Relaxed structures from a DFT study of atomic B adsorbed on Ni/Si-terminated NiSi(111)

They can include metastable forms and reference structures, such as a clean host or a free molecule. Learned potentials proposed many of the starting structures, and made any amorphous part.

A slab (BNi42Si48), relaxed in rev-vdW-DF2 with the first 51 atoms held:
91
Lattice="12.2077 0 0 -3.6401 9.4845 0 0 0 22.5" pbc="T T F"
Si 10.925 0.632 6
Si 5.643 3.794 6
Si 0.36 6.955 6
Ni 10.224 2.833 6.214
Ni 4.942 5.995 6.214
Ni -0.341 9.156 6.214
Si 5.426 0.475 6.349
Si 0.144 3.637 6.349
Si 7.069 6.798 6.349
Si 1.746 1.488 6.425
Si 8.671 4.65 6.425
Si 3.389 7.811 6.425
Ni 3.874 2.291 6.56
Ni -1.409 5.453 6.56
Ni 5.516 8.614 6.56
Si 8.455 1.331 6.774
Si 3.172 4.492 6.774
Si -2.11 7.654 6.774
Ni 6.365 2.25 7.511
Ni 1.083 5.412 7.511
Ni 8.008 8.573 7.511
Ni -0.119 1.743 7.78
Ni 6.806 4.905 7.78
Ni 1.523 8.066 7.78
Si 9.998 2.662 8.517
Si 4.716 5.824 8.517
Si -0.567 8.985 8.517
Ni 2.372 1.702 8.731
Ni 9.297 4.863 8.731
Ni 4.015 8.025 8.731
Si 6.102 0.357 8.942
Si 4.499 2.505 8.866
Si 0.82 3.518 8.942
Si -0.783 5.667 8.866
Si 7.745 6.68 8.942
Si 6.142 8.828 8.866
Ni 8.229 1.16 9.077
Ni 2.947 4.321 9.077
Ni -2.336 7.483 9.077
Si 0.603 0.2 9.291
Si 7.528 3.361 9.291
Si 2.246 6.522 9.291
Ni 10.721 1.119 10.028
Ni 5.438 4.28 10.028
Ni 0.156 7.441 10.028
Ni 4.236 0.612 10.297
Ni -1.046 3.773 10.297
Ni 5.879 6.934 10.297
Si 2.147 1.531 11.033
Si 9.072 4.692 11.033
Si 3.789 7.854 11.033
Ni 1.446 3.722 11.225
Ni 8.374 6.881 11.231
Ni 6.723 0.554 11.252
Si 8.857 1.335 11.421
Si 3.58 4.51 11.414
Si -1.704 7.655 11.433
Si 5.174 2.361 11.489
Si -0.103 5.534 11.465
Si 6.827 8.687 11.482
Ni 0.392 0.004 11.593
Ni 7.299 3.163 11.581
Ni 2.023 6.332 11.571
Si -0.318 2.218 11.787
Si 6.617 5.385 11.782
Si 1.324 8.553 11.805
Ni 9.779 3.125 12.516
Ni 4.505 6.301 12.523
Ni -0.8 9.466 12.525
Ni 3.302 2.59 12.837
Ni -1.952 5.718 12.853
Ni 4.966 8.926 12.87
Si 6.525 0.248 13.647
Si 1.301 3.438 13.587
Si 8.224 6.508 13.62
Ni 5.703 2.446 13.737
Ni 0.487 5.615 13.712
Ni 7.41 8.779 13.722
Si 7.872 3.088 13.935
Si 2.614 6.374 13.919
Si 9.617 1.22 14.015
Ni -0.329 1.755 13.986
Si 4.271 4.413 14.023
Ni 6.477 4.956 13.965
Si -1.014 7.484 14.027
Ni 1.142 8.193 13.998
B 2.061 1.498 14.111
Si -2.645 9.263 14.104
Si -1.075 3.979 14.236
Si 5.873 7.171 14.214
Si 4.04 0.92 14.437

A slab (BNi42Si48), relaxed in rev-vdW-DF2 with the first 51 atoms held:
91
Lattice="12.2077 0 0 -3.6401 9.4845 0 0 0 22.5" pbc="T T F"
Si 10.925 0.632 6
Si 5.643 3.794 6
Si 0.36 6.955 6
Ni 10.224 2.833 6.214
Ni 4.942 5.995 6.214
Ni -0.341 9.156 6.214
Si 5.426 0.475 6.349
Si 0.144 3.637 6.349
Si 7.069 6.798 6.349
Si 1.746 1.488 6.425
Si 8.671 4.65 6.425
Si 3.389 7.811 6.425
Ni 3.874 2.291 6.56
Ni -1.409 5.453 6.56
Ni 5.516 8.614 6.56
Si 8.455 1.331 6.774
Si 3.172 4.492 6.774
Si -2.11 7.654 6.774
Ni 6.365 2.25 7.511
Ni 1.083 5.412 7.511
Ni 8.008 8.573 7.511
Ni -0.119 1.743 7.78
Ni 6.806 4.905 7.78
Ni 1.523 8.066 7.78
Si 9.998 2.662 8.517
Si 4.716 5.824 8.517
Si -0.567 8.985 8.517
Ni 2.372 1.702 8.731
Ni 9.297 4.863 8.731
Ni 4.015 8.025 8.731
Si 6.102 0.357 8.942
Si 4.499 2.505 8.866
Si 0.82 3.518 8.942
Si -0.783 5.667 8.866
Si 7.745 6.68 8.942
Si 6.142 8.828 8.866
Ni 8.229 1.16 9.077
Ni 2.947 4.321 9.077
Ni -2.336 7.483 9.077
Si 0.603 0.2 9.291
Si 7.528 3.361 9.291
Si 2.246 6.522 9.291
Ni 10.721 1.119 10.028
Ni 5.438 4.28 10.028
Ni 0.156 7.441 10.028
Ni 4.236 0.612 10.297
Ni -1.046 3.773 10.297
Ni 5.879 6.934 10.297
Si 2.147 1.531 11.033
Si 9.072 4.692 11.033
Si 3.789 7.854 11.033
Ni 1.433 3.721 11.229
Ni 8.367 6.89 11.248
Ni 6.726 0.565 11.255
Si 8.878 1.363 11.412
Si 5.172 2.368 11.431
Si 3.555 4.492 11.405
Si -1.7 7.665 11.418
Ni 7.324 3.155 11.549
Si -0.106 5.53 11.501
Si 6.822 8.704 11.463
Ni 0.381 0.005 11.595
Ni 2.034 6.335 11.604
Si -0.31 2.23 11.797
Si 6.645 5.382 11.783
Si 1.31 8.545 11.785
Ni 9.791 3.167 12.545
Ni 4.518 6.261 12.478
Ni -0.803 9.458 12.559
Ni 4.951 8.96 12.811
Ni 3.29 2.559 12.851
Ni -1.977 5.775 12.882
Si 6.567 0.171 13.644
Ni 5.816 2.429 13.622
Si 1.306 3.459 13.641
Si 8.182 6.616 13.647
Ni 0.511 5.68 13.735
Ni 7.351 8.841 13.734
Si 7.895 3.244 13.911
Si 0.922 0.038 13.961
Si 9.515 1.265 14.007
Ni -0.484 1.87 13.989
Si 4.31 4.126 14.007
Ni 6.403 5.033 13.991
Si 2.606 6.549 14.036
Si -1.084 7.558 14.043
Ni 1.095 8.2 13.979
Si 4.227 0.902 14.248
Si -1.045 4.079 14.246
Si 5.776 7.323 14.254
B 4.416 5.97 14.657
